Relaxed structures from a DFT study of SiN(C(CH3)(NCH3))(CH3) adsorbed on Si-terminated CoSi2(111)

They can include metastable forms and reference structures, such as a clean host or a free molecule. Learned potentials proposed many of the starting structures, and made any amorphous part.

A slab (C4Co36H9N2Si73), relaxed in rev-vdW-DF2 with the first 54 atoms held:
124
Lattice="11.3475 0 0 -5.6737 9.8272 0 0 0 30" pbc="T T F"
Si 0 2.184 6
Si 3.783 2.184 6
Si 7.565 2.184 6
Si -1.891 5.46 6
Si 1.891 5.46 6
Si 5.674 5.46 6
Si -3.782 8.735 6
Si 0 8.735 6
Si 3.783 8.735 6
Co 1.891 1.092 6.772
Co 5.674 1.092 6.772
Co 9.456 1.092 6.772
Co 0 4.368 6.772
Co 3.783 4.368 6.772
Co 7.565 4.368 6.772
Co -1.891 7.643 6.772
Co 1.891 7.643 6.772
Co 5.674 7.643 6.772
Si 0 0 7.544
Si 3.783 0 7.544
Si 7.565 0 7.544
Si -1.891 3.276 7.544
Si 1.891 3.276 7.544
Si 5.674 3.276 7.544
Si -3.783 6.552 7.544
Si 0 6.552 7.544
Si 3.783 6.552 7.544
Si 1.891 1.092 9.088
Si 5.674 1.092 9.088
Si 9.456 1.092 9.088
Si 0 4.368 9.088
Si 3.783 4.368 9.088
Si 7.565 4.368 9.088
Si -1.891 7.643 9.088
Si 1.891 7.643 9.088
Si 5.674 7.643 9.088
Co 0 0 9.861
Co 3.783 0 9.861
Co 7.565 0 9.861
Co -1.891 3.276 9.861
Co 1.891 3.276 9.861
Co 5.674 3.276 9.861
Co -3.783 6.552 9.861
Co 0 6.552 9.861
Co 3.783 6.552 9.861
Si 0 2.184 10.633
Si 3.783 2.184 10.633
Si 7.565 2.184 10.633
Si -1.891 5.46 10.633
Si 1.891 5.46 10.633
Si 5.674 5.46 10.633
Si -3.782 8.735 10.633
Si 0 8.735 10.633
Si 3.783 8.735 10.633
Si 1.909 3.244 12.2
Si -1.861 3.271 12.173
Si 5.679 3.272 12.172
Si -3.763 6.543 12.188
Si 0.009 6.545 12.199
Si 3.812 6.547 12.199
Si -5.651 9.814 12.186
Si -1.874 9.813 12.185
Si 1.91 9.814 12.177
Co 7.581 2.185 12.865
Co 1.91 5.445 12.922
Co -3.764 8.723 12.939
Co 0.001 2.161 12.965
Co 3.814 2.161 12.963
Co -1.884 5.443 12.963
Co 5.701 5.443 12.96
Co 0.019 8.74 12.956
Co 3.797 8.742 12.954
Si 1.904 1.077 13.72
Si 5.692 1.077 13.746
Si 9.462 1.078 13.748
Si 0.016 4.356 13.721
Si 3.794 4.355 13.72
Si 7.578 4.37 13.742
Si -1.877 7.64 13.718
Si 1.904 7.638 13.71
Si 5.686 7.64 13.717
Si 7.571 2.192 15.014
Si 1.9 5.456 15.222
Si -0.024 2.146 15.274
Si 3.823 2.146 15.272
Si -1.911 5.439 15.274
Si 5.711 5.439 15.271
Si -3.773 8.725 15.259
Si 0.023 8.762 15.284
Si 3.776 8.762 15.282
Co 1.899 1.085 16.031
Co 0.041 4.37 16.033
Co 3.758 4.37 16.033
Co -1.883 7.634 16.02
Co 1.899 7.622 16.013
Co 5.678 7.634 16.019
Co 5.829 1.126 16.156
Co 9.312 1.125 16.158
Co 7.571 4.24 16.162
Si 1.896 3.263 16.683
Si 0.005 6.548 16.655
Si 3.786 6.547 16.656
Si 7.569 6.542 16.712
Si -1.864 9.823 16.709
Si 5.656 9.824 16.707
Si -1.738 3.336 16.751
Si 5.532 3.334 16.753
Si 1.891 9.587 17.066
Si 7.573 2.199 17.422
H 1.899 7.435 18.816
N 1.89 9.514 18.959
N 7.565 2.003 19.22
H 7.569 4.08 19.391
C 1.89 8.196 19.604
C 7.561 0.768 19.752
C 7.562 3.208 20.058
H 0.986 8.047 20.217
H 2.784 8.054 20.232
H 6.657 3.264 20.682
H 8.458 3.259 20.695
C 7.554 0.587 21.242
H 6.672 0.006 21.549
H 8.439 0.017 21.559
H 7.544 1.538 21.777

A slab (C4Co36H9N2Si73), relaxed in rev-vdW-DF2 with the first 54 atoms held:
124
Lattice="11.3475 0 0 -5.6737 9.8272 0 0 0 30" pbc="T T F"
Si 0 2.184 6
Si 3.783 2.184 6
Si 7.565 2.184 6
Si -1.891 5.46 6
Si 1.891 5.46 6
Si 5.674 5.46 6
Si -3.782 8.735 6
Si 0 8.735 6
Si 3.783 8.735 6
Co 1.891 1.092 6.772
Co 5.674 1.092 6.772
Co 9.456 1.092 6.772
Co 0 4.368 6.772
Co 3.783 4.368 6.772
Co 7.565 4.368 6.772
Co -1.891 7.643 6.772
Co 1.891 7.643 6.772
Co 5.674 7.643 6.772
Si 0 0 7.544
Si 3.783 0 7.544
Si 7.565 0 7.544
Si -1.891 3.276 7.544
Si 1.891 3.276 7.544
Si 5.674 3.276 7.544
Si -3.783 6.552 7.544
Si 0 6.552 7.544
Si 3.783 6.552 7.544
Si 1.891 1.092 9.088
Si 5.674 1.092 9.088
Si 9.456 1.092 9.088
Si 0 4.368 9.088
Si 3.783 4.368 9.088
Si 7.565 4.368 9.088
Si -1.891 7.643 9.088
Si 1.891 7.643 9.088
Si 5.674 7.643 9.088
Co 0 0 9.861
Co 3.783 0 9.861
Co 7.565 0 9.861
Co -1.891 3.276 9.861
Co 1.891 3.276 9.861
Co 5.674 3.276 9.861
Co -3.783 6.552 9.861
Co 0 6.552 9.861
Co 3.783 6.552 9.861
Si 0 2.184 10.633
Si 3.783 2.184 10.633
Si 7.565 2.184 10.633
Si -1.891 5.46 10.633
Si 1.891 5.46 10.633
Si 5.674 5.46 10.633
Si -3.782 8.735 10.633
Si 0 8.735 10.633
Si 3.783 8.735 10.633
Si -1.863 3.254 12.186
Si 1.932 3.263 12.192
Si 5.695 3.261 12.19
Si -3.754 6.536 12.191
Si 0.031 6.532 12.192
Si 3.809 6.549 12.192
Si -5.646 9.819 12.178
Si -1.861 9.814 12.194
Si 1.917 9.818 12.18
Co 0.047 2.177 12.933
Co 7.572 2.174 12.933
Co 1.92 5.447 12.94
Co 5.697 5.447 12.931
Co -3.759 8.724 12.943
Co 0.027 8.72 12.946
Co 3.812 2.168 12.951
Co -1.866 5.438 12.951
Co 3.805 8.735 12.952
Si 1.914 1.079 13.725
Si 5.696 1.076 13.731
Si 9.479 1.103 13.684
Si 0.022 4.357 13.716
Si 3.804 4.358 13.719
Si 7.583 4.355 13.709
Si -1.87 7.628 13.698
Si 1.921 7.637 13.704
Si 5.685 7.634 13.687
Si 0.055 2.187 15.247
Si 7.55 2.188 15.245
Si 5.691 5.445 15.24
Si -3.745 8.727 15.245
Si 3.807 2.153 15.27
Si -1.869 5.441 15.278
Si 1.917 5.45 15.25
Si 0.009 8.725 15.25
Si 3.801 8.838 15.267
Co 1.901 1.072 16.045
Co 9.471 1.29 15.998
Co 3.804 4.343 16.034
Co 0.011 4.356 16.029
Co 7.59 4.353 16.017
Co -1.872 7.638 16.002
Co 1.934 7.66 15.998
Co 5.668 7.652 15.97
Co 5.711 1.069 16.056
Si 3.799 6.529 16.633
Si 0.046 6.555 16.633
Si 7.546 6.554 16.615
Si 1.899 3.277 16.699
Si 5.698 3.277 16.706
Si -1.875 9.824 16.699
Si -5.62 9.782 16.776
Si 1.883 9.795 16.813
Si -1.879 3.355 16.956
Si 9.512 0.54 18.062
H -1.9 5.672 18.306
N -1.904 3.644 18.838
C -2.004 5.061 19.208
N 9.709 1.445 19.613
H -2.984 5.293 19.653
C 9.553 2.769 19.834
H -1.198 5.353 19.897
H 4.65 9.408 20.321
C 10.038 0.556 20.739
H -0.455 0.941 21.315
C -1.829 3.259 21.258
H 9.179 0.395 21.409
H 8.8 4.079 21.37
H -0.84 3.645 21.556
H 9.243 2.462 21.952
